Relaxed structures: Im-3m W(110) on P42/mnm IrO2(100)

6 cells of W(110) on 3 of IrO2(100), with [1-11] along [01-1]; the film is strained by +0.1% and +0.0% in the plane and +0.1% along its normal. The learned potential PET-MAD placed the film on the substrate, for up to three pairs of terminations. DFT then relaxed up to 6 Å on each side of the interface, with the rest of the substrate held and the rest of the film rigid, and the same atoms of each slab alone.

The interface (Ir18O36W36), relaxed in r2SCAN+rVV10:
90
Lattice="3.1588 4.4701 0 -6.3177 4.4701 0 0 0 40.32" pbc="T T F"
O -0.002 1.662 7.318
O -3.161 6.132 7.318
O -0.002 6.132 7.318
Ir -1.583 2.199 8.32
Ir -4.742 6.669 8.32
Ir -1.583 6.669 8.32
O -3.162 3.123 9.169
O -0.003 3.123 9.169
O -3.162 7.593 9.169
O -4.738 5.361 9.718
O -1.579 5.361 9.718
O 1.58 5.361 9.718
Ir 0 0.009 10.562
Ir -3.158 4.479 10.562
Ir 0 4.479 10.562
O -4.738 3.613 11.432
O -1.579 3.613 11.432
O 1.58 3.613 11.432
O 0 1.378 11.952
O -3.159 5.848 11.952
O 0 5.848 11.952
Ir -1.579 2.235 12.819
Ir 1.579 2.235 12.819
Ir -1.579 6.705 12.819
O -3.159 3.09 13.674
O 0 3.09 13.674
O -3.159 7.56 13.674
O -4.738 5.325 14.199
O -1.579 5.325 14.199
O 1.579 5.325 14.199
Ir -3.158 4.466 15.058
Ir -0.002 4.468 15.056
Ir -3.16 8.935 15.055
O -4.741 3.581 15.873
O -1.575 3.578 15.87
O 1.576 3.583 15.873
O 0 1.336 16.475
O -3.159 5.816 16.471
O -0.005 5.814 16.475
Ir -1.579 2.248 17.292
Ir 1.57 2.252 17.286
Ir -1.587 6.719 17.292
O -3.17 3.226 17.999
O 0.008 3.178 18.046
O -3.179 7.672 18.046
O -4.723 5.481 18.811
O -1.578 5.461 18.821
O 1.58 5.478 18.824
Ir 0.056 0.079 19.576
Ir -3.153 4.495 19.61
Ir 0.009 4.591 19.707
O -1.57 3.342 20.023
O -1.647 7.748 20.249
O 1.64 3.516 20.429
W -1.947 3.489 21.895
W -4.606 4.329 21.906
W -0.357 5.827 21.926
W -2.974 6.427 21.861
W 0.645 2.675 21.977
W 2.2 5.034 21.955
W 0.069 4.285 24.111
W -2.539 5.069 24.116
W -0.955 7.306 24.143
W -3.583 8.021 24.115
W -1.504 2.05 24.184
W -5.181 5.795 24.16
W 0.611 2.804 26.374
W -2.017 3.553 26.381
W -4.649 4.292 26.376
W 2.181 5.031 26.369
W -0.447 5.783 26.379
W -3.072 6.529 26.369
W -1.499 2.066 28.606
W 0.08 4.301 28.606
W -2.552 5.046 28.606
W -5.185 5.792 28.606
W -0.973 7.282 28.606
W -3.605 8.027 28.606
W 0.608 2.81 30.834
W -2.025 3.555 30.834
W -4.657 4.3 30.834
W 2.187 5.045 30.834
W -0.445 5.79 30.834
W -3.078 6.535 30.834
W -1.5 2.063 32.987
W 0.079 4.298 32.987
W -2.553 5.043 32.987
W -5.185 5.788 32.987
W -0.974 7.279 32.987
W -3.606 8.024 32.987

The strained slab of Im-3m W(110) alone (W36), relaxed in r2SCAN+rVV10:
36
Lattice="3.1588 4.4701 0 -6.3177 4.4701 0 0 0 25.6" pbc="T T F"
W 0.554 2.796 7.28
W -2.078 3.541 7.28
W -4.711 4.286 7.28
W 2.134 5.031 7.28
W -0.499 5.776 7.28
W -3.131 6.521 7.28
W -1.552 2.052 9.439
W 0.027 4.287 9.439
W -2.605 5.032 9.438
W -5.238 5.777 9.439
W -1.026 7.267 9.439
W -3.658 8.012 9.439
W 0.553 2.797 11.692
W -2.079 3.542 11.691
W -4.711 4.287 11.691
W 2.133 5.032 11.692
W -0.5 5.777 11.691
W -3.132 6.522 11.691
W -1.553 2.053 13.92
W 0.027 4.288 13.92
W -2.606 5.033 13.92
W -5.238 5.778 13.92
W -1.026 7.268 13.92
W -3.658 8.013 13.92
W 0.555 2.796 16.148
W -2.078 3.541 16.148
W -4.71 4.286 16.148
W 2.134 5.031 16.148
W -0.498 5.776 16.148
W -3.131 6.521 16.148
W -1.553 2.05 18.301
W 0.026 4.285 18.301
W -2.606 5.03 18.301
W -5.239 5.775 18.301
W -1.027 7.265 18.301
W -3.659 8.01 18.301
